Relaxed structures: Y3NiIn5

Films of Y3NiIn5 with (10-10) faces were cut to different thicknesses. Each has the bulk's composition, and bare surfaces. Indices refer to the conventional cell of the ordered crystal (P-62m). The in-plane lattice was held at the bulk's, and all atoms relaxed.

The (10-10) surface of Y3NiIn5 (P-62m), 6.4 Å film, relaxed in r2SCAN:
9
Lattice="7.4339 0 0 0 4.4125 0 0 0 18.0117" pbc="T T F"
In 0.006 2.206 6.514
Y 2.345 0 6.669
In 4.573 2.206 7.507
Ni 3.723 0 9.006
Y 6.614 0 9.006
In 1.834 2.206 9.006
In 4.573 2.206 10.505
Y 2.345 0 11.343
In 0.006 2.206 11.498

The (10-10) surface of Y3NiIn5 (P-62m), 6.4 Å film, relaxed in PBEsol:
9
Lattice="7.3675 0 0 0 4.3519 0 0 0 18.0117" pbc="T T F"
In 0.002 2.176 6.539
Y 2.323 0 6.689
In 4.539 2.176 7.513
Ni 3.679 0 9.006
Y 6.564 0 9.006
In 1.815 2.176 9.006
In 4.539 2.176 10.499
Y 2.323 0 11.323
In 0.002 2.176 11.472

The (10-10) surface of Y3NiIn5 (P-62m), 12.8 Å film, relaxed in r2SCAN:
18
Lattice="7.4339 0 0 0 4.4125 0 0 0 24.3919" pbc="T T F"
In 0.054 2.206 6.55
Y 2.381 0 6.674
In 4.591 2.206 7.433
Y 6.617 0 8.902
In 1.909 2.206 8.994
Ni 3.717 0 9.071
In 4.565 2.206 10.47
In 7.401 2.206 11.131
Y 2.218 0 11.532
Y 5.935 0 12.86
In 3.684 2.206 13.26
In 0.848 2.206 13.921
Ni 0 0 15.321
In 5.626 2.206 15.398
Y 2.9 0 15.49
In 0.874 2.206 16.959
Y 6.098 0 17.718
In 3.771 2.206 17.842

The (10-10) surface of Y3NiIn5 (P-62m), 12.8 Å film, relaxed in PBEsol:
18
Lattice="7.3675 0 0 0 4.3519 0 0 0 24.3919" pbc="T T F"
In 0.045 2.176 6.597
Y 2.356 0 6.723
In 4.551 2.176 7.472
Y 6.565 0 8.934
In 1.891 2.176 9.019
Ni 3.683 0 9.098
In 4.528 2.176 10.492
In 7.336 2.176 11.139
Y 2.199 0 11.541
Y 5.882 0 12.85
In 3.652 2.176 13.253
In 0.844 2.176 13.9
Ni -0.001 0 15.294
In 5.575 2.176 15.373
Y 2.881 0 15.457
In 0.867 2.176 16.92
Y 6.04 0 17.668
In 3.729 2.176 17.794

The (10-10) surface of Y3NiIn5 (P-62m), 19.1 Å film, relaxed in r2SCAN:
27
Lattice="7.4339 0 0 0 4.4125 0 0 0 30.772" pbc="T T F"
In 0.059 2.206 6.5
Y 2.392 0 6.625
In 4.595 2.206 7.383
Y 6.633 0 8.859
In 1.921 2.206 8.947
Ni 3.73 0 9.039
In 4.583 2.206 10.433
In 7.417 2.206 11.089
Y 2.241 0 11.475
Y 5.947 0 12.827
In 3.697 2.206 13.237
In 0.845 2.206 13.866
Y 2.883 0 15.386
Ni 7.403 0 15.386
In 5.668 2.206 15.386
In 0.845 2.206 16.906
In 3.697 2.206 17.535
Y 5.947 0 17.945
Y 2.241 0 19.297
In 7.417 2.206 19.683
In 4.583 2.206 20.339
Ni 3.73 0 21.733
In 1.921 2.206 21.825
Y 6.633 0 21.913
In 4.595 2.206 23.389
Y 2.392 0 24.147
In 0.059 2.206 24.272

The (10-10) surface of Y3NiIn5 (P-62m), 19.1 Å film, relaxed in PBEsol:
27
Lattice="7.3675 0 0 0 4.3519 0 0 0 30.772" pbc="T T F"
In 0.048 2.176 6.575
Y 2.364 0 6.705
In 4.554 2.176 7.454
Y 6.579 0 8.922
In 1.901 2.176 9.002
Ni 3.693 0 9.093
In 4.543 2.176 10.484
In 7.349 2.176 11.127
Y 2.218 0 11.518
Y 5.896 0 12.851
In 3.668 2.176 13.254
In 0.843 2.176 13.877
Y 2.87 0 15.386
Ni 7.343 0 15.386
In 5.616 2.176 15.386
In 0.843 2.176 16.895
In 3.668 2.176 17.518
Y 5.896 0 17.921
Y 2.218 0 19.254
In 7.349 2.176 19.645
In 4.543 2.176 20.288
Ni 3.693 0 21.679
Y 6.579 0 21.85
In 1.901 2.176 21.77
In 4.554 2.176 23.318
Y 2.364 0 24.067
In 0.048 2.176 24.197
